Relaxed point defects in Co4Ir3 (Immm)

Each is one defect in a periodic cell, named by the atoms that it adds and removes. Nearby atoms may have rearranged, and its site needn't be the most stable one. Unless it was free, the lattice is the bulk crystal's, which may come from another functional.

Ge in place of one Ir atom (Co64GeIr47), relaxed in r2SCAN:
112
Lattice="-5.3107 7.2127 0 0 14.4255 0 0 28.851 -18.3159" pbc="T T T"
Ge -5.31 36.066 -18.314
Co -1.353 30.69 -16.963
Co -3.958 34.229 -16.964
Co -1.328 34.264 -16.987
Co -3.957 37.902 -16.964
Co -1.329 37.866 -16.988
Co -1.351 41.441 -16.962
Co -3.981 41.477 -16.988
Co -3.98 45.079 -16.988
Ir -2.652 28.852 -15.657
Ir -5.309 36.066 -15.678
Ir -2.657 36.065 -15.657
Ir -5.309 43.277 -15.657
Ir -5.309 32.466 -15.65
Ir -2.654 32.459 -15.648
Ir -5.309 39.662 -15.65
Ir -2.654 39.671 -15.648
Co -1.322 27.051 -14.379
Co -3.984 30.65 -14.38
Co -1.322 30.654 -14.377
Co -3.986 34.263 -14.378
Co -1.324 34.267 -14.38
Co -3.985 37.867 -14.377
Co -1.324 37.863 -14.38
Co -3.984 41.479 -14.38
Co -2.652 25.246 -13.089
Co -5.308 28.852 -13.089
Co -2.664 28.852 -13.091
Co -5.307 32.464 -13.089
Co -2.652 32.459 -13.089
Co -5.308 36.065 -13.12
Co -2.64 36.065 -13.091
Co -5.307 39.666 -13.089
Ir -1.323 23.445 -11.821
Ir -3.981 27.047 -11.821
Ir -1.325 27.056 -11.821
Ir -1.325 30.648 -11.821
Ir -3.98 30.657 -11.821
Ir -3.979 34.269 -11.821
Ir -1.323 34.26 -11.821
Ir -3.979 37.861 -11.821
Co -2.652 21.639 -10.485
Co -5.307 25.243 -10.484
Co -2.652 25.246 -10.489
Co -5.307 28.852 -10.48
Co -2.651 28.852 -10.485
Co -5.307 32.461 -10.484
Co -2.652 32.459 -10.489
Co -5.307 36.065 -10.477
Ir -1.324 16.231 -9.157
Ir -3.979 19.835 -9.157
Ir -1.324 19.833 -9.157
Ir -3.979 23.444 -9.157
Ir -1.324 23.446 -9.157
Ir -3.979 27.046 -9.157
Ir -1.324 27.048 -9.157
Ir -3.979 30.658 -9.157
Co -2.652 18.033 -7.825
Co -5.307 21.64 -7.837
Co -2.652 21.639 -7.83
Co -5.307 25.243 -7.831
Co -2.652 25.246 -7.825
Co -5.307 28.852 -7.835
Co -2.651 28.852 -7.83
Co -5.307 32.461 -7.831
Ir -1.325 12.631 -6.493
Ir -3.981 16.232 -6.493
Ir -1.325 16.223 -6.493
Ir -3.979 19.843 -6.493
Ir -1.323 19.834 -6.493
Ir -3.979 23.435 -6.493
Ir -1.323 23.445 -6.493
Ir -3.981 27.047 -6.493
Co -2.665 14.427 -5.224
Co -5.308 18.039 -5.225
Co -2.653 18.033 -5.225
Co -5.308 21.64 -5.194
Co -2.64 21.639 -5.223
Co -5.308 25.24 -5.225
Co -2.652 25.246 -5.225
Co -5.308 28.852 -5.226
Co -1.325 9.012 -3.934
Co -3.985 12.628 -3.935
Co -1.321 12.625 -3.935
Co -3.984 16.225 -3.935
Co -1.322 16.228 -3.937
Co -3.987 19.837 -3.936
Co -1.324 19.841 -3.934
Co -3.985 23.442 -3.937
Ir -2.654 10.821 -2.665
Ir -5.31 14.426 -2.658
Ir -2.652 14.427 -2.659
Ir -5.31 18.04 -2.665
Ir -2.655 18.033 -2.665
Ir -2.657 21.64 -2.658
Ir -5.31 25.238 -2.665
Ir -5.31 21.641 -2.634
Co -3.957 9.051 -1.351
Co -1.35 12.591 -1.352
Co -1.353 16.264 -1.352
Co -3.959 19.803 -1.352
Co -1.328 5.413 -1.327
Co -1.329 9.015 -1.326
Co -3.982 12.626 -1.327
Co -3.981 16.227 -1.326
Ir -2.655 3.608 0.001
Ir -2.686 7.214 0.001
Ir 0 7.213 0.001
Ir -5.31 10.812 0.001
Ir -2.655 10.821 0.001
Ir -2.623 14.426 0.001
Ir -5.31 18.041 0.001

Zn in place of one Co atom (Co63Ir48Zn, net moment 2.8 μB), relaxed in r2SCAN:
112
Lattice="-5.3107 7.2127 0 0 14.4255 0 0 28.851 -18.3159" pbc="T T T"
Co -1.326 30.654 -16.995
Co -3.98 34.263 -16.995
Co -1.328 34.264 -16.991
Co -3.98 37.866 -16.995
Co -1.327 37.865 -16.991
Co -3.979 41.477 -16.991
Co -1.326 41.476 -16.995
Co -3.979 45.078 -16.991
Ir -5.308 32.471 -15.663
Ir -2.653 32.458 -15.654
Ir -5.308 36.065 -15.684
Ir -5.308 39.659 -15.663
Ir -2.653 39.671 -15.654
Ir -5.308 43.277 -15.653
Ir -2.652 28.852 -15.64
Ir -2.654 36.065 -15.639
Co -1.362 27.019 -14.4
Co -3.988 30.66 -14.383
Co -1.362 30.685 -14.4
Co -3.944 34.231 -14.4
Co -1.318 34.256 -14.383
Co -3.944 37.898 -14.4
Co -1.317 37.874 -14.383
Co -3.988 41.469 -14.383
Co -2.653 25.246 -13.089
Co -5.308 28.852 -13.099
Co -2.719 28.853 -13.08
Co -5.308 32.483 -13.105
Co -2.653 32.459 -13.089
Zn -5.308 36.065 -13.1
Co -2.586 36.065 -13.08
Co -5.308 39.648 -13.106
Ir -1.319 23.452 -11.823
Ir -3.987 27.041 -11.822
Ir -1.347 27.027 -11.806
Ir -3.987 30.664 -11.822
Ir -1.347 30.678 -11.806
Ir -3.959 34.24 -11.806
Ir -1.319 34.253 -11.823
Ir -3.959 37.891 -11.806
Co -2.648 21.64 -10.493
Co -5.308 25.24 -10.467
Co -2.653 25.246 -10.493
Co -5.308 28.852 -10.475
Co -2.658 28.853 -10.492
Co -5.308 32.465 -10.467
Co -2.653 32.459 -10.493
Co -5.309 36.065 -10.436
Ir -1.327 19.835 -9.157
Ir -1.327 23.444 -9.157
Ir -3.979 27.048 -9.157
Ir -3.979 30.657 -9.157
Ir -1.327 16.226 -9.148
Ir -3.979 19.84 -9.148
Ir -3.979 23.439 -9.148
Ir -1.327 27.053 -9.148
Co -2.653 18.033 -7.83
Co -5.308 21.64 -7.818
Co -2.654 21.64 -7.83
Co -5.309 25.245 -7.827
Co -2.653 25.246 -7.83
Co -5.308 28.852 -7.833
Co -2.653 28.852 -7.83
Co -5.309 32.46 -7.827
Ir -1.327 12.621 -6.487
Ir -3.98 16.229 -6.494
Ir -1.327 16.232 -6.487
Ir -3.98 19.834 -6.487
Ir -1.326 19.838 -6.494
Ir -3.98 23.445 -6.487
Ir -1.326 23.442 -6.494
Ir -3.98 27.05 -6.494
Co -2.654 14.427 -5.22
Co -5.309 18.03 -5.226
Co -2.653 18.033 -5.22
Co -5.309 21.64 -5.224
Co -2.653 21.64 -5.22
Co -5.309 25.249 -5.226
Co -2.653 25.246 -5.22
Co -5.309 28.852 -5.227
Co -1.327 9.016 -3.932
Co -3.98 12.625 -3.932
Co -1.325 12.624 -3.929
Co -3.98 16.228 -3.932
Co -1.325 16.229 -3.929
Co -3.982 19.836 -3.929
Co -1.327 19.837 -3.932
Co -3.982 23.442 -3.929
Ir -2.653 10.82 -2.664
Ir -5.309 14.426 -2.664
Ir -2.653 14.427 -2.661
Ir -5.309 18.031 -2.666
Ir -2.653 18.033 -2.664
Ir -5.309 21.639 -2.662
Ir -2.654 21.639 -2.661
Ir -5.309 25.248 -2.666
Co -1.324 5.41 -1.327
Co -3.981 9.018 -1.327
Co -1.324 9.017 -1.327
Co -3.982 12.623 -1.327
Co -1.326 12.622 -1.327
Co -3.983 16.23 -1.327
Co -1.325 16.231 -1.327
Co -3.981 19.835 -1.327
Ir -2.651 7.214 0.001
Ir -5.309 10.822 -0.003
Ir -2.653 10.82 -0.004
Ir -5.309 14.426 0
Ir -2.655 14.427 0.001
Ir -5.309 18.031 -0.003
Ir -2.653 18.033 -0.004
Ir -5.309 21.639 -0.003

Zn in place of one Ir atom (Co64Ir47Zn), relaxed in r2SCAN:
112
Lattice="-5.3107 7.2127 0 0 14.4255 0 0 28.851 -18.3159" pbc="T T T"
Co -1.359 30.675 -16.96
Co -3.952 34.243 -16.96
Co -1.319 34.259 -16.987
Co -3.949 37.888 -16.96
Co -1.321 37.871 -16.987
Co -3.991 41.472 -16.987
Co -1.356 41.456 -16.96
Co -3.989 45.083 -16.987
Ir -2.653 28.852 -15.66
Ir -5.309 36.067 -15.661
Ir -2.656 36.065 -15.66
Ir -5.309 32.468 -15.646
Ir -2.654 32.458 -15.648
Ir -5.309 39.659 -15.647
Ir -2.654 39.673 -15.648
Ir -5.31 43.278 -15.648
Co -1.325 27.051 -14.376
Co -3.982 30.651 -14.379
Co -1.327 30.653 -14.375
Co -3.982 34.264 -14.376
Co -1.325 34.265 -14.379
Co -3.98 37.867 -14.375
Co -1.326 37.864 -14.379
Co -3.984 41.478 -14.379
Co -2.652 25.246 -13.085
Co -5.308 28.852 -13.085
Co -2.664 28.852 -13.09
Co -5.307 32.465 -13.087
Co -2.652 32.459 -13.085
Co -5.307 36.065 -13.112
Co -2.64 36.064 -13.09
Co -5.307 39.665 -13.087
Ir -1.323 23.444 -11.819
Ir -3.981 27.047 -11.819
Ir -1.325 27.056 -11.819
Ir -1.325 30.648 -11.819
Ir -3.981 30.657 -11.82
Ir -3.978 34.268 -11.82
Ir -1.323 34.26 -11.819
Ir -3.978 37.861 -11.82
Co -2.651 21.639 -10.483
Co -5.307 25.243 -10.485
Co -2.651 25.246 -10.487
Co -5.307 28.852 -10.478
Co -2.652 28.852 -10.483
Co -5.307 32.462 -10.485
Co -2.652 32.459 -10.487
Co -5.306 36.065 -10.477
Ir -1.324 16.231 -9.157
Ir -3.979 19.836 -9.157
Ir -1.324 19.833 -9.157
Ir -3.979 23.443 -9.157
Ir -1.324 23.446 -9.157
Ir -3.979 27.046 -9.157
Ir -1.324 27.048 -9.157
Ir -3.979 30.658 -9.157
Co -2.652 18.033 -7.827
Co -5.307 21.639 -7.837
Co -2.651 21.639 -7.831
Co -5.307 25.243 -7.83
Co -2.652 25.246 -7.827
Co -5.307 28.852 -7.836
Co -2.652 28.852 -7.831
Co -5.307 32.462 -7.83
Ir -1.325 12.63 -6.495
Ir -3.981 16.231 -6.495
Ir -1.325 16.223 -6.495
Ir -3.979 19.843 -6.495
Ir -1.323 19.834 -6.495
Ir -3.979 23.436 -6.495
Ir -1.323 23.444 -6.495
Ir -3.981 27.048 -6.495
Co -2.664 14.426 -5.225
Co -5.308 18.04 -5.227
Co -2.652 18.033 -5.229
Co -5.308 21.64 -5.202
Co -2.64 21.639 -5.225
Co -5.308 25.239 -5.227
Co -2.652 25.246 -5.229
Co -5.308 28.852 -5.229
Co -1.327 9.013 -3.936
Co -3.984 12.627 -3.936
Co -1.326 12.626 -3.938
Co -3.983 16.226 -3.936
Co -1.328 16.228 -3.939
Co -3.982 19.838 -3.938
Co -1.326 19.84 -3.936
Co -3.98 23.441 -3.939
Ir 0.001 7.214 -2.667
Ir -2.654 10.822 -2.666
Ir -2.654 14.426 -2.655
Ir -5.31 18.042 -2.668
Ir -2.655 18.033 -2.666
Ir -5.31 21.641 -2.652
Ir -2.657 21.639 -2.655
Ir -5.31 25.234 -2.668
Co -3.95 9.037 -1.354
Co -1.355 12.606 -1.354
Co -1.359 16.249 -1.354
Co -3.953 19.818 -1.354
Co -1.319 5.408 -1.328
Co -1.321 9.02 -1.327
Co -3.992 12.621 -1.328
Co -3.99 16.232 -1.327
Ir -2.655 3.608 0.001
Zn -5.31 7.216 0.001
Ir -2.662 7.213 0.001
Ir 0 7.214 0.001
Ir -5.31 10.787 0.001
Ir -2.655 10.822 0.001
Ir -2.648 14.426 0.001
Ir -5.31 18.065 0.001

Sn in place of one Co atom (Co63Ir48Sn, net moment 4.2 μB), relaxed in r2SCAN:
112
Lattice="-5.3107 7.2127 0 0 14.4255 0 0 28.851 -18.3159" pbc="T T T"
Co -1.33 30.652 -17.009
Co -3.98 34.263 -17.009
Co -1.327 34.266 -17.001
Co -3.98 37.865 -17.009
Co -1.327 37.861 -17.001
Co -3.984 41.479 -17.001
Co -1.33 41.476 -17.009
Co -3.984 45.074 -17.001
Ir 0 25.253 -15.676
Ir 0 28.851 -15.738
Ir 0 32.449 -15.676
Ir -2.655 32.457 -15.688
Ir 0 36.064 -15.656
Ir -2.655 39.67 -15.688
Ir -2.657 28.851 -15.634
Ir -2.654 36.064 -15.634
Co -1.4 26.979 -14.434
Co -3.991 30.664 -14.389
Co -1.4 30.723 -14.434
Co -3.911 34.192 -14.434
Co -1.32 34.25 -14.389
Co -3.911 37.935 -14.434
Co -1.32 37.877 -14.389
Co -3.991 41.463 -14.389
Co 0 21.638 -13.086
Co -2.655 25.245 -13.113
Co 0 25.271 -13.117
Co -2.785 28.851 -13.081
Sn 0 28.851 -13.094
Co 0 32.431 -13.117
Co -2.655 32.457 -13.113
Co -2.525 36.064 -13.081
Ir -1.318 23.468 -11.819
Ir -3.993 27.021 -11.819
Ir -1.371 26.98 -11.775
Ir -3.993 30.681 -11.819
Ir -1.371 30.722 -11.775
Ir -3.939 34.192 -11.775
Ir -1.318 34.234 -11.819
Ir -3.939 37.935 -11.775
Co -2.665 21.638 -10.496
Co 0 21.638 -10.485
Co -2.645 28.851 -10.496
Co 0 18.029 -10.449
Co -2.655 25.245 -10.45
Co 0 25.247 -10.449
Co 0 28.851 -10.384
Co -2.655 32.457 -10.45
Ir -1.328 19.839 -9.15
Ir -1.328 23.437 -9.15
Ir -3.982 27.052 -9.15
Ir -3.982 30.65 -9.15
Ir -1.327 16.228 -9.131
Ir -3.984 19.836 -9.131
Ir -3.984 23.441 -9.131
Ir -1.327 27.048 -9.131
Co 0 14.425 -7.81
Co -2.655 18.032 -7.816
Co 0 18.035 -7.817
Co -2.659 21.638 -7.824
Co 0 21.638 -7.83
Co -2.655 25.245 -7.816
Co 0 25.241 -7.817
Co -2.652 28.851 -7.824
Ir -1.328 12.62 -6.479
Ir -3.982 16.224 -6.49
Ir -1.328 16.231 -6.479
Ir -3.982 19.832 -6.479
Ir -1.329 19.839 -6.49
Ir -3.982 23.444 -6.479
Ir -1.329 23.437 -6.49
Ir -3.982 27.052 -6.49
Co 0 10.814 -5.227
Co -2.652 14.425 -5.216
Co 0 14.425 -5.223
Co -2.655 18.032 -5.221
Co 0 18.037 -5.227
Co -2.659 21.638 -5.216
Co 0 21.638 -5.224
Co -2.655 25.245 -5.221
Co -1.33 9.012 -3.932
Co -3.981 12.626 -3.932
Co -1.328 12.621 -3.928
Co -3.981 16.225 -3.932
Co -1.328 16.23 -3.928
Co -3.983 19.834 -3.928
Co -1.33 19.839 -3.932
Co -3.983 23.442 -3.928
Ir 0 7.213 -2.664
Ir -2.655 10.819 -2.672
Ir 0 10.815 -2.669
Ir -2.655 14.425 -2.66
Ir 0 14.425 -2.677
Ir -2.655 18.032 -2.672
Ir 0 18.036 -2.669
Ir -2.656 21.638 -2.66
Co -1.326 5.409 -1.331
Co -3.984 9.018 -1.335
Co -1.326 9.016 -1.331
Co -3.984 12.622 -1.331
Co -1.327 12.62 -1.335
Co -3.984 16.229 -1.331
Co -1.327 16.231 -1.335
Co -3.984 19.833 -1.335
Ir 0 3.611 -0.009
Ir -2.653 7.213 0
Ir 0 7.213 -0.004
Ir -2.655 10.819 -0.02
Ir 0 10.815 -0.009
Ir -2.658 14.425 0
Ir 0 14.425 -0.03
Ir -2.655 18.032 -0.02

Sn in place of one Ir atom (Co64Ir47Sn), relaxed in r2SCAN:
112
Lattice="-5.3107 7.2127 0 0 14.4255 0 0 28.851 -18.3159" pbc="T T T"
Co -1.317 34.251 -16.986
Co -1.317 37.876 -16.986
Co -3.993 41.464 -16.986
Co -3.993 45.089 -16.986
Co -1.396 30.702 -16.932
Co -3.915 34.213 -16.932
Co -3.915 37.915 -16.932
Co -1.396 41.426 -16.932
Ir -2.651 28.851 -15.661
Ir -2.66 36.064 -15.661
Ir 0 36.064 -15.654
Ir 0 25.265 -15.646
Ir 0 28.851 -15.59
Ir 0 32.437 -15.646
Ir -2.655 32.457 -15.63
Ir -2.655 39.67 -15.63
Co -1.332 27.047 -14.361
Co -3.989 30.649 -14.376
Co -1.332 30.655 -14.361
Co -3.979 34.26 -14.361
Co -1.321 34.266 -14.376
Co -3.979 37.867 -14.361
Co -1.321 37.862 -14.376
Co -3.989 41.479 -14.376
Co 0 21.638 -13.087
Co -2.655 25.245 -13.08
Co 0 25.248 -13.086
Co -2.666 28.851 -13.088
Co 0 28.851 -13.08
Co -2.655 32.457 -13.08
Co 0 32.454 -13.086
Co -2.645 36.064 -13.088
Ir -1.326 23.442 -11.82
Ir -3.984 27.047 -11.82
Ir -1.329 27.051 -11.814
Ir -3.984 30.655 -11.82
Ir -1.329 30.651 -11.814
Ir -3.981 34.264 -11.814
Ir -1.326 34.26 -11.82
Ir -3.981 37.864 -11.814
Co 0 18.032 -10.482
Co -2.655 21.638 -10.484
Co 0 21.638 -10.479
Co -2.655 25.245 -10.484
Co 0 25.245 -10.482
Co -2.656 28.851 -10.484
Co 0 28.851 -10.474
Co -2.655 32.457 -10.484
Ir -1.328 16.23 -9.158
Ir -3.983 19.834 -9.158
Ir -1.327 19.834 -9.158
Ir -3.983 23.443 -9.158
Ir -1.327 23.443 -9.158
Ir -3.983 27.046 -9.158
Ir -1.328 27.047 -9.158
Ir -3.983 30.656 -9.158
Co 0 14.425 -7.842
Co -2.655 18.032 -7.832
Co 0 18.032 -7.834
Co -2.655 21.638 -7.832
Co 0 21.638 -7.837
Co -2.655 25.245 -7.832
Co 0 25.245 -7.834
Co -2.656 28.851 -7.832
Ir -1.329 12.625 -6.502
Ir -3.984 16.229 -6.496
Ir -1.329 16.226 -6.502
Ir -3.981 19.838 -6.502
Ir -1.326 19.834 -6.496
Ir -3.981 23.438 -6.502
Ir -1.326 23.442 -6.496
Ir -3.984 27.047 -6.496
Co 0 10.822 -5.23
Co -2.666 14.425 -5.228
Co 0 14.425 -5.236
Co -2.655 18.032 -5.236
Co 0 18.029 -5.23
Co -2.645 21.638 -5.228
Co 0 21.638 -5.229
Co -2.655 25.245 -5.236
Co -1.332 12.622 -3.955
Co -1.332 16.229 -3.955
Co -3.979 19.835 -3.955
Co -3.979 23.442 -3.955
Co -1.321 9.011 -3.94
Co -3.989 12.628 -3.94
Co -3.989 16.223 -3.94
Co -1.321 19.84 -3.94
Ir 0 7.213 -2.662
Ir -2.655 10.819 -2.686
Ir 0 10.84 -2.67
Ir -2.651 14.425 -2.655
Ir 0 14.425 -2.726
Ir -2.655 18.032 -2.686
Ir 0 18.011 -2.67
Ir -2.66 21.638 -2.655
Co -3.915 9.064 -1.384
Co -1.396 12.575 -1.384
Co -1.396 16.276 -1.384
Co -3.915 19.787 -1.384
Co -1.317 5.4 -1.33
Co -1.317 9.025 -1.33
Co -3.993 12.613 -1.33
Co -3.993 16.238 -1.33
Sn 0 0 0
Ir -2.655 3.606 0
Ir 0 3.563 0
Ir -2.622 7.213 0
Ir 0 7.213 0
Ir -2.655 10.819 0
Ir 0 10.862 0
Ir -2.688 14.425 0

Li in place of one Co atom (Co63Ir48Li, net moment 2.8 μB), relaxed in r2SCAN:
112
Lattice="-5.3107 7.2127 0 0 14.4255 0 0 28.851 -18.3159" pbc="T T T"
Ir -2.655 32.457 -18.314
Ir -2.655 39.67 -18.314
Co -1.332 30.655 -16.99
Co -3.979 34.26 -16.99
Co -1.33 34.261 -16.99
Co -3.979 37.868 -16.99
Co -1.33 37.867 -16.99
Co -3.981 41.474 -16.99
Co -1.332 41.473 -16.99
Co -3.981 45.079 -16.99
Ir 0 25.237 -15.658
Ir 0 28.851 -15.658
Ir 0 32.465 -15.658
Ir 0 36.064 -15.659
Ir -2.656 28.851 -15.646
Ir -2.655 32.457 -15.646
Ir -2.654 36.064 -15.646
Ir -2.655 39.67 -15.646
Co -1.317 27.044 -14.391
Co -3.984 30.648 -14.381
Co -1.317 30.658 -14.391
Co -3.994 34.257 -14.391
Co -1.326 34.266 -14.381
Co -3.994 37.871 -14.391
Co -1.326 37.861 -14.381
Co -3.984 41.479 -14.381
Co 0 21.638 -13.093
Co -2.655 25.245 -13.072
Co 0 25.249 -13.101
Co -2.617 28.851 -13.076
Co 0 28.851 -13.131
Co -2.655 32.457 -13.072
Co 0 32.453 -13.101
Co -2.694 36.064 -13.076
Ir -1.325 23.438 -11.821
Ir -1.332 27.034 -11.824
Ir -3.985 27.052 -11.821
Ir -3.985 30.65 -11.821
Ir -1.332 30.668 -11.824
Ir -3.979 34.247 -11.824
Ir -1.325 34.264 -11.821
Ir -3.979 37.881 -11.824
Co 0 18.016 -10.485
Co -2.605 21.638 -10.483
Co 0 21.638 -10.477
Co -2.655 25.245 -10.495
Co 0 25.261 -10.485
Co -2.705 28.851 -10.483
Li 0 28.851 -10.479
Co -2.655 32.457 -10.495
Ir -1.333 16.246 -9.16
Ir -1.327 19.831 -9.155
Ir -1.327 23.446 -9.155
Ir -3.978 23.459 -9.16
Ir -3.984 27.044 -9.155
Ir -1.333 27.03 -9.16
Ir -3.984 30.658 -9.155
Ir -3.978 34.243 -9.16
Co 0 14.425 -7.847
Co -2.655 18.032 -7.825
Co 0 18.023 -7.827
Co -2.673 21.638 -7.848
Co 0 21.638 -7.83
Co -2.655 25.245 -7.825
Co 0 25.253 -7.827
Co -2.638 28.851 -7.848
Ir -1.327 12.628 -6.489
Ir -3.983 16.225 -6.494
Ir -1.327 16.223 -6.489
Ir -3.984 19.841 -6.489
Ir -1.328 19.839 -6.494
Ir -3.984 23.436 -6.489
Ir -1.328 23.438 -6.494
Ir -3.983 27.051 -6.494
Co 0 10.816 -5.226
Co -2.658 14.425 -5.223
Co 0 14.425 -5.217
Co -2.655 18.032 -5.228
Co 0 18.035 -5.226
Co -2.653 21.638 -5.223
Co 0 21.638 -5.225
Co -2.655 25.245 -5.228
Co -1.329 9.016 -3.931
Co -3.982 12.622 -3.931
Co -1.329 12.62 -3.929
Co -3.982 16.229 -3.931
Co -1.329 16.231 -3.929
Co -3.981 19.833 -3.929
Co -1.329 19.835 -3.931
Co -3.981 23.444 -3.929
Ir 0 7.213 -2.665
Ir -2.655 10.819 -2.661
Ir 0 10.817 -2.665
Ir -2.655 14.425 -2.662
Ir 0 14.425 -2.667
Ir -2.655 18.032 -2.661
Ir 0 18.034 -2.665
Ir -2.656 21.638 -2.662
Co -1.327 5.41 -1.326
Co -3.985 9.016 -1.326
Co -1.327 9.016 -1.326
Co -3.983 12.623 -1.326
Co -1.326 12.622 -1.326
Co -3.983 16.228 -1.326
Co -1.326 16.229 -1.326
Co -3.985 19.835 -1.326
Ir 0 3.607 -0.001
Ir -2.656 7.213 0.002
Ir 0 7.213 -0.002
Ir 0 10.818 -0.001
Ir -2.654 14.425 0.002
Ir 0 14.425 -0.003

Li in place of one Ir atom (Co64Ir47Li), relaxed in r2SCAN:
112
Lattice="-5.3107 7.2127 0 0 14.4255 0 0 28.851 -18.3159" pbc="T T T"
Co -1.364 30.665 -16.96
Co -3.949 34.254 -16.962
Co -1.31 34.254 -16.987
Co -3.943 37.878 -16.96
Co -1.313 37.875 -16.988
Co -3.998 41.467 -16.987
Co -1.358 41.466 -16.962
Co -3.994 45.088 -16.988
Ir -2.649 28.851 -15.667
Ir -5.308 36.068 -15.667
Ir -2.658 36.064 -15.667
Ir -5.309 32.471 -15.646
Ir -2.654 32.459 -15.644
Ir -5.309 39.654 -15.647
Ir -2.653 39.673 -15.644
Ir -5.309 43.278 -15.646
Co -1.326 27.054 -14.376
Co -3.982 30.652 -14.38
Co -1.329 30.651 -14.375
Co -3.98 34.266 -14.376
Co -1.323 34.264 -14.38
Co -3.977 37.864 -14.375
Co -1.325 37.865 -14.38
Co -3.984 41.477 -14.38
Co -2.653 25.246 -13.084
Co -5.308 28.852 -13.085
Co -2.668 28.852 -13.092
Co -5.308 32.466 -13.087
Co -2.653 32.459 -13.084
Co -5.308 36.065 -13.113
Co -2.638 36.064 -13.092
Co -5.308 39.664 -13.087
Ir -1.324 23.444 -11.82
Ir -3.982 27.048 -11.82
Ir -1.326 27.057 -11.82
Ir -1.327 30.648 -11.82
Ir -3.982 30.657 -11.82
Ir -3.979 34.27 -11.82
Ir -1.324 34.26 -11.82
Ir -3.979 37.86 -11.82
Co -2.651 21.64 -10.484
Co -5.308 25.242 -10.485
Co -2.652 25.246 -10.487
Co -5.308 28.853 -10.478
Co -2.654 28.852 -10.484
Co -5.308 32.463 -10.485
Co -2.653 32.459 -10.487
Co -5.308 36.065 -10.477
Ir -1.325 16.23 -9.157
Ir -3.98 19.836 -9.157
Ir -1.325 19.833 -9.157
Ir -3.98 23.443 -9.157
Ir -1.325 23.446 -9.157
Ir -3.98 27.046 -9.157
Ir -1.325 27.049 -9.157
Ir -3.98 30.659 -9.157
Co -2.653 18.033 -7.827
Co -5.308 21.64 -7.837
Co -2.651 21.64 -7.83
Co -5.308 25.242 -7.829
Co -2.653 25.246 -7.827
Co -5.308 28.853 -7.836
Co -2.654 28.852 -7.831
Co -5.308 32.463 -7.829
Ir -1.326 12.632 -6.495
Ir -3.982 16.232 -6.494
Ir -1.327 16.222 -6.495
Ir -3.979 19.844 -6.494
Ir -1.324 19.835 -6.495
Ir -3.979 23.435 -6.495
Ir -1.324 23.444 -6.494
Ir -3.982 27.048 -6.495
Co -2.668 14.426 -5.222
Co -5.308 18.04 -5.227
Co -2.653 18.034 -5.23
Co -5.308 21.64 -5.202
Co -2.638 21.639 -5.222
Co -5.308 25.239 -5.227
Co -2.653 25.246 -5.23
Co -5.309 28.852 -5.229
Co -1.325 9.014 -3.934
Co -3.984 12.626 -3.934
Co -1.326 12.628 -3.938
Co -3.982 16.227 -3.934
Co -1.329 16.226 -3.939
Co -3.98 19.841 -3.938
Co -1.323 19.839 -3.934
Co -3.977 23.439 -3.939
Ir -2.653 10.822 -2.67
Ir -5.309 14.427 -2.668
Ir -5.309 18.046 -2.668
Ir -2.654 18.034 -2.67
Ir -5.309 25.229 -2.668
Ir -2.649 14.425 -2.648
Ir -5.309 21.642 -2.647
Ir -2.658 21.638 -2.647
Co -3.943 9.027 -1.354
Co -1.358 12.615 -1.352
Co -1.364 16.24 -1.354
Co -3.949 19.828 -1.352
Co -1.31 5.403 -1.327
Co -1.313 9.024 -1.327
Co -3.998 12.616 -1.327
Co -3.994 16.237 -1.327
Ir -2.654 3.608 0.001
Li -5.309 7.22 0.001
Ir -2.654 7.213 0.001
Ir -5.309 10.758 0.001
Ir -2.653 10.822 0.001
Ir -5.309 14.427 0.001
Ir -2.654 14.425 0.001
Ir -5.309 18.091 0.001
